Relaxed structures from a DFT study of interstitial H near the interface of SiO2 on Si(001) (model 2)

They can include metastable forms and reference structures, such as a clean host or a free molecule. Learned potentials proposed many of the starting structures, and made any amorphous part.

A periodic cell (H13O168Si334, charge -1), relaxed in HSE06:
515
Lattice="12.1738 12.1738 0 -12.1738 12.1738 0 0.0833 -0.0539 29.9199" pbc="T T T"
H -0.085 8.152 0.077
Si -2.994 19.157 0.082
H 0.103 20.413 0.146
Si -3.13 6.937 0.242
O 8.02 8.064 0.416
Si 7.028 10.528 0.594
Si -5.14 10.752 0.555
Si 4.125 5.275 0.703
O -4.341 7.923 0.697
Si 4.11 17.405 0.695
Si -11.259 12.563 0.845
Si 0.932 12.581 0.844
O -3.451 17.774 0.804
O -3.585 5.566 0.962
Si -2.113 2.991 1.117
O 3.935 6.815 1.137
Si -1.034 7.748 1.125
Si -2.145 15.225 1.106
O 3.903 18.952 1.114
Si -0.941 19.946 1.079
Si 0.015 4.099 1.246
O -10.133 11.422 1.176
O 2.033 11.423 1.18
H -8.638 13.411 1.151
H 3.538 13.367 1.166
Si -7.251 13.941 1.243
Si 0.009 16.275 1.247
Si 10.892 11.615 1.285
Si -1.27 11.657 1.289
Si 4.937 13.864 1.263
O 2.968 9.097 1.919
O 2.992 21.267 1.911
Si 7.413 8.456 1.982
Si -4.864 8.848 1.963
Si 6.165 12.117 2.211
Si -6.022 12.229 2.23
Si -3.446 16.877 2.18
Si 1.126 2.331 2.312
Si -3.441 4.575 2.256
Si 1.127 14.512 2.311
Si -7.425 15.942 2.386
Si 4.748 15.889 2.376
Si 3.548 19.822 2.446
Si -0.13 6.067 2.497
Si 3.567 7.675 2.479
Si -1.187 9.661 2.487
Si -9.666 10.554 2.478
Si 2.511 10.562 2.485
Si 9.918 13.305 2.506
Si -2.263 13.352 2.491
Si -0.11 18.257 2.479
H -4.525 19.173 2.455
Si -1.201 21.806 2.5
Si -6.583 8.01 3.532
Si -5.427 16.518 3.521
Si 5.575 8.084 3.596
Si -3.148 9.198 3.638
Si 8.998 9.166 3.645
Si -7.821 11.498 3.624
Si 4.353 11.492 3.64
Si 7.915 12.807 3.639
Si -4.246 12.854 3.65
Si 6.733 16.43 3.55
Si 2.957 3.011 3.685
Si 1.795 6.681 3.72
Si 2.956 15.175 3.689
Si 1.797 18.853 3.727
Si -1.91 5.454 3.843
Si 0.629 10.224 3.849
Si -1.912 17.671 3.813
Si 0.625 22.389 3.841
Si -0.532 1.809 3.889
Si -0.535 13.996 3.884
Si -6.046 6.119 4.902
Si 6.097 6.165 4.913
Si -7.236 9.722 5.033
Si -3.688 11.008 5.028
Si 8.491 10.983 5.025
Si -8.495 13.345 4.979
Si 3.671 13.337 4.982
Si 7.302 14.63 4.992
Si -4.868 14.696 4.97
Si 2.387 4.839 5.062
Si -2.546 7.353 5.055
Si 4.883 9.739 5.089
Si 0.038 12.113 5.137
Si -1.214 15.854 5.142
Si 2.392 17.009 5.057
Si -2.532 19.542 5.068
Si 0.045 24.276 5.14
Si -1.207 3.65 5.172
Si 1.211 8.43 5.188
Si 1.218 20.605 5.187
Si 4.286 5.481 6.322
Si -6.682 14.024 6.34
Si 4.29 17.651 6.313
Si -4.326 6.701 6.411
Si -0.685 7.887 6.441
Si -9.072 9.097 6.412
Si -5.471 10.369 6.415
Si 6.695 10.369 6.418
Si -1.845 11.545 6.411
Si 10.327 11.537 6.41
Si -10.281 12.739 6.419
Si 1.886 12.74 6.424
Si 5.481 13.999 6.357
Si -3.066 15.223 6.418
Si 9.102 15.197 6.428
Si -4.327 18.88 6.408
Si 0.613 4.269 6.493
Si 3.066 9.109 6.452
Si 0.607 16.45 6.481
Si -0.675 20.057 6.452
Si -6.08 12.203 7.732
Si 6.094 12.189 7.75
Si -7.3 15.836 7.722
Si 4.88 15.831 7.717
Si 3.679 19.444 7.746
Si 1.249 2.397 7.774
Si -3.678 4.867 7.763
Si -0.037 6.088 7.821
Si 3.668 7.272 7.757
Si -4.901 8.532 7.769
Si 7.274 8.533 7.769
Si -1.246 9.731 7.785
Si -9.692 10.924 7.777
Si 2.456 10.934 7.802
Si -2.441 13.38 7.755
Si 9.737 13.364 7.766
Si 1.242 14.578 7.766
Si -3.679 17.054 7.765
Si -0.029 18.262 7.826
Si -1.238 21.904 7.787
Si -0.592 1.777 9.117
Si 3.065 3.035 9.118
Si 1.825 6.714 9.126
Si -6.713 7.918 9.132
Si 5.46 7.918 9.132
Si -3.073 9.119 9.124
Si 9.103 9.12 9.124
Si 0.601 10.34 9.129
Si -7.881 11.58 9.114
Si 4.286 11.575 9.123
Si -4.255 12.765 9.105
Si 7.919 12.761 9.116
Si -0.596 13.956 9.113
Si 3.062 15.213 9.11
Si -5.489 16.424 9.124
Si 6.684 16.422 9.125
Si 1.835 18.887 9.123
Si 0.619 22.509 9.114
Si -1.861 5.457 9.152
Si -1.859 17.635 9.153
Si -1.231 3.597 10.459
Si 2.437 4.873 10.455
Si -6.076 6.099 10.471
Si 6.096 6.1 10.471
Si -2.452 7.314 10.484
Si 1.218 8.537 10.505
Si -7.305 9.762 10.481
Si 4.866 9.758 10.486
Si -3.653 10.949 10.482
Si 8.524 10.946 10.487
Si 0.006 12.141 10.512
Si -8.509 13.377 10.492
Si 3.664 13.381 10.489
Si -4.889 14.565 10.461
Si 7.287 14.565 10.464
Si -1.233 15.774 10.458
Si 2.443 17.047 10.453
Si -2.45 19.492 10.486
Si 1.225 20.71 10.501
Si 0.019 24.307 10.508
Si 0.598 4.248 11.781
Si 4.272 5.481 11.809
Si -4.266 6.728 11.845
Si -0.635 7.937 11.847
Si -5.482 10.37 11.832
Si 6.692 10.369 11.833
Si -3.059 15.132 11.804
Si 9.117 15.132 11.807
Si 0.599 16.424 11.777
Si 4.274 17.655 11.809
Si -4.266 18.903 11.844
Si -0.63 20.113 11.845
Si -9.13 9.191 11.856
Si 3.041 9.187 11.858
Si -1.82 11.504 11.866
Si 10.361 11.5 11.864
Si -10.318 12.737 11.869
Si 1.854 12.74 11.865
Si -6.69 13.963 11.861
Si 5.483 13.965 11.86
Si 1.245 2.439 13.127
Si -3.674 4.82 13.08
Si -0.055 6.068 13.118
Si 3.686 7.336 13.127
Si 1.246 14.615 13.123
Si -3.675 16.995 13.076
Si -0.052 18.243 13.115
Si 3.688 19.512 13.125
Si -4.825 8.602 13.204
Si 7.349 8.602 13.205
Si -2.47 13.307 13.201
Si 9.708 13.305 13.2
Si -7.271 15.83 13.163
Si 4.906 15.831 13.164
Si -1.196 9.721 13.311
Si -9.745 10.943 13.339
Si 2.428 10.944 13.335
Si -6.143 12.124 13.255
Si 6.032 12.125 13.253
Si -1.193 21.894 13.313
Si -0.578 1.79 14.434
Si -1.904 5.418 14.45
Si 1.798 6.738 14.359
Si -0.577 13.963 14.428
Si -1.904 17.592 14.444
Si 1.8 18.915 14.358
Si 3.081 3.034 14.48
Si -6.657 7.959 14.493
Si 5.516 7.959 14.493
Si 3.081 15.211 14.476
Si -5.43 16.434 14.512
Si 6.744 16.434 14.516
Si -4.306 12.685 14.586
Si 7.87 12.687 14.586
Si -3.042 9.163 14.685
Si 9.132 9.164 14.687
Si -7.909 11.496 14.739
Si 4.265 11.495 14.734
Si 0.6 10.342 14.75
Si 0.6 22.517 14.756
Si 2.542 4.98 15.662
Si 2.545 17.157 15.659
Si -1.206 3.591 15.76
Si -5.817 6.201 15.789
Si -2.774 7.109 15.843
Si -4.774 14.609 15.836
Si 7.399 14.608 15.841
Si -1.203 15.765 15.753
Si -5.817 18.375 15.786
Si -2.774 19.282 15.841
Si -8.511 13.456 15.943
Si 3.665 13.456 15.934
Si -0.023 0.144 15.999
Si 1.156 8.343 15.954
Si -0.02 12.316 15.992
Si 1.158 20.517 15.958
Si -7.315 9.563 16.099
Si 4.858 9.564 16.1
Si -3.687 10.977 16.14
Si 8.486 10.98 16.142
O -4.305 6.654 16.409
O -4.305 18.826 16.406
Si 0.61 4.481 16.919
Si 0.612 16.655 16.911
Si 4.226 6.032 16.988
Si 4.226 18.205 16.994
Si -0.693 7.281 17.102
Si -0.693 19.452 17.101
Si -2.065 12.436 17.22
Si 10.105 12.443 17.226
Si -6.611 14.157 17.176
Si 5.556 14.157 17.176
Si -2.818 14.759 17.159
Si 9.35 14.767 17.169
Si 3.208 8.213 17.265
Si -10.385 13.097 17.325
Si 1.795 13.094 17.316
Si 3.212 20.386 17.266
Si -5.43 9.958 17.528
Si 6.742 9.963 17.529
O -0.059 5.846 17.56
O -0.059 18.016 17.558
O -6.858 15.51 18.043
O 5.302 15.508 18.042
H -10.017 11.974 18.223
H 2.163 11.976 18.219
O -6.161 13.023 18.238
O 5.994 13.022 18.242
Si 1.461 3.013 18.488
O -0.846 8.056 18.511
Si 1.46 15.181 18.474
O -0.85 20.226 18.51
O -3.044 3.356 18.631
O -3.031 15.514 18.624
Si 4.272 4.406 18.658
Si 4.265 16.579 18.667
O 2.993 8.495 18.874
O 3.008 20.671 18.876
O 2.897 3.612 18.993
Si -6.149 11.611 19.005
Si 6.014 11.61 19.009
O 2.885 15.792 19.003
O 9.942 10.156 19.147
O -2.233 10.155 19.152
Si -4.893 8.398 19.341
Si 7.279 8.405 19.343
O -3.341 7.859 19.419
Si -1.664 11.649 19.379
Si 10.502 11.653 19.384
O -3.343 20.036 19.422
O -5.911 7.125 19.494
O 6.255 7.137 19.491
Si -1.922 8.633 19.539
Si -1.923 20.809 19.538
O -7.631 11.376 19.623
O 4.535 11.365 19.63
O 0.499 2.958 19.79
O -0.098 11.689 19.84
O 0.471 15.1 19.753
O -0.106 23.87 19.848
O 4.874 4.943 20.057
O 4.877 17.11 20.064
O -5.094 11.694 20.235
O 7.067 11.702 20.24
Si -3.26 15.372 20.223
Si 8.915 15.375 20.232
Si 2.935 8.311 20.483
O -4.258 14.14 20.503
O 7.908 14.149 20.504
Si 2.951 20.488 20.485
Si 5.38 6.361 20.631
H -5.117 9.218 20.553
H 7.057 9.224 20.555
O -2.511 12.233 20.63
O 9.649 12.229 20.634
Si 5.389 18.527 20.639
O -9.838 12.187 20.794
O 2.334 12.193 20.805
O -1.841 2.879 20.927
O 1.442 7.887 20.933
O -1.847 15.085 20.945
O -3.947 16.657 20.931
O 1.454 20.08 20.933
O -3.911 4.488 20.973
O 4.072 7.259 20.981
O -1.194 8.638 20.969
Si -8.512 11.262 20.967
Si 3.655 11.257 20.974
Si -4.036 12.626 21.011
Si 8.126 12.633 21.014
O 4.081 19.428 20.985
O -1.189 20.82 20.965
Si -0.261 2.762 21.189
O -8.917 9.724 21.188
O 3.23 9.723 21.188
Si -11.414 12.106 21.166
Si 0.756 12.108 21.165
Si -0.262 14.937 21.171
Si 0.03 7.897 21.723
O 0.178 13.495 21.745
Si 0.038 20.08 21.716
O 0.193 1.321 21.754
O -0.454 6.366 21.833
O -0.434 18.544 21.807
O -5.854 5.973 21.917
O -5.866 18.15 21.909
O -7.625 11.702 22.232
O 4.546 11.685 22.24
O 0.117 3.849 22.302
O 0.63 10.99 22.294
O 0.173 16.032 22.255
Si -4.838 16.939 22.268
Si 7.357 16.949 22.3
O 0.643 23.16 22.294
H -4.217 12.486 22.457
H 7.945 12.5 22.46
O -5.592 15.573 22.729
O 6.607 15.578 22.749
Si -0.141 17.447 22.94
Si -0.163 5.277 22.975
O 0.134 8.634 23.169
O 0.13 20.809 23.167
O -3.909 17.363 23.525
O -3.912 5.212 23.576
Si 0.055 10.206 23.563
Si 0.057 22.381 23.562
O 1.154 5.766 23.744
O -7.196 13.73 23.742
O 4.998 13.724 23.731
O 1.151 17.951 23.741
O -1.459 10.723 23.809
O 10.721 10.738 23.802
Si -7.563 12.167 23.772
Si 4.616 12.164 23.776
O -1.358 5.289 24.042
O -1.354 17.424 23.982
Si -6.063 14.811 24.081
Si 6.124 14.806 24.09
O -9.008 11.904 24.443
O 3.166 11.918 24.447
Si -2.753 4.788 24.634
O -6.441 11.378 24.607
O 5.729 11.378 24.623
Si -2.748 16.923 24.568
O -2.623 15.312 24.702
O -2.627 3.179 24.769
O -3.962 10.595 24.792
O 8.218 10.631 24.779
O -4.848 14.035 24.834
O 7.338 14.036 24.848
O 5.616 6.349 24.948
O 6.344 8.866 24.95
O 0.984 10.497 24.859
O 0.983 22.665 24.861
O -5.861 8.862 24.984
Si -2.448 11.071 25.04
Si 9.734 11.091 25.035
O 3.23 17.396 25.037
O 5.603 18.513 24.98
O 3.238 5.234 25.051
O -6.703 15.916 25.054
O 5.468 15.906 25.059
Si 1.655 5.407 25.221
O -2.531 12.686 25.226
O 9.667 12.709 25.221
Si 1.648 17.578 25.217
Si -5.447 10.374 25.363
Si 6.741 10.376 25.362
Si -3.342 14.073 25.442
Si 4.754 5.099 25.502
Si -9.783 10.978 25.506
Si 2.394 10.981 25.504
Si 8.839 14.081 25.467
Si 4.737 17.253 25.511
O 0.971 16.157 25.643
O 0.987 3.985 25.655
Si -6.142 7.585 25.913
Si 6.06 7.592 25.881
O -8.87 9.707 25.912
O 3.306 9.709 25.9
O -3.002 17.592 26.012
O -2.997 5.468 26.084
O 1.269 6.63 26.211
O -1.858 10.174 26.243
O 1.276 18.799 26.215
O -1.858 22.36 26.235
O -9.249 14.626 26.58
O 2.912 14.642 26.567
O -4.784 19.398 26.717
Si 1.398 2.918 26.809
O -4.819 7.231 26.765
Si 1.38 15.09 26.799
O 0.463 1.574 26.863
O -7.34 7.893 26.948
O 4.861 7.902 26.915
O -10.034 11.765 26.888
O 2.138 11.763 26.888
O 0.452 13.74 26.856
O 6.681 10.513 26.985
O -5.517 10.55 26.988
O -3.386 14.388 27.022
O 4.774 5.154 27.114
O 8.785 14.36 27.051
O 4.736 17.292 27.124
H -8.533 14.827 27.188
H 3.615 14.784 27.207
Si -3.864 18.182 27.244
Si -3.916 6.009 27.304
Si -8.451 8.992 27.311
Si 3.746 8.994 27.294
O -0.142 8.516 27.521
O -0.148 20.689 27.505
Si 1.098 7.437 27.606
Si -1.041 9.879 27.594
Si 1.083 19.607 27.608
Si -1.045 22.057 27.587
Si -11.271 12.409 27.697
Si 0.903 12.407 27.695
O -4.839 16.998 27.794
O 7.295 16.96 27.775
O 2.442 8.285 27.936
O -0.169 11.216 27.865
O -0.169 23.393 27.855
O 2.421 20.465 27.954
O -6.724 15.1 28.105
O 5.416 15.054 28.12
O 1.196 3.701 28.189
O 1.162 15.867 28.179
Si 5.763 16.643 28.172
Si -6.376 16.691 28.172
O -7.75 10.044 28.336
O 4.439 10.038 28.322
O 5.553 12.427 28.304
O -6.681 12.468 28.292
Si 5.879 10.821 28.398
Si -6.344 10.871 28.374
O -2.885 18.738 28.403
O -2.877 12.33 28.518
Si -3.287 13.895 28.544
O -3.048 6.572 28.554
O 9.249 12.294 28.556
Si 8.875 13.864 28.574
O 0.912 6.286 28.745
O 0.901 18.451 28.743
O -2.163 9.795 28.781
O -2.152 21.954 28.775
Si -6.306 13.849 29.06
Si 5.873 13.811 29.079
O -10.902 12.896 29.197
O 1.276 12.901 29.192
Si 1.315 4.809 29.336
O -4.712 13.979 29.294
O 7.459 14.019 29.324
Si 1.298 16.969 29.33
O -2.288 2.617 29.429
O -2.301 14.826 29.415
Si 9.347 11.04 29.628
Si -2.774 11.101 29.606
O -6.687 17.31 29.62
O 5.476 17.278 29.618
O 2.872 4.789 29.816
O 2.861 16.922 29.801
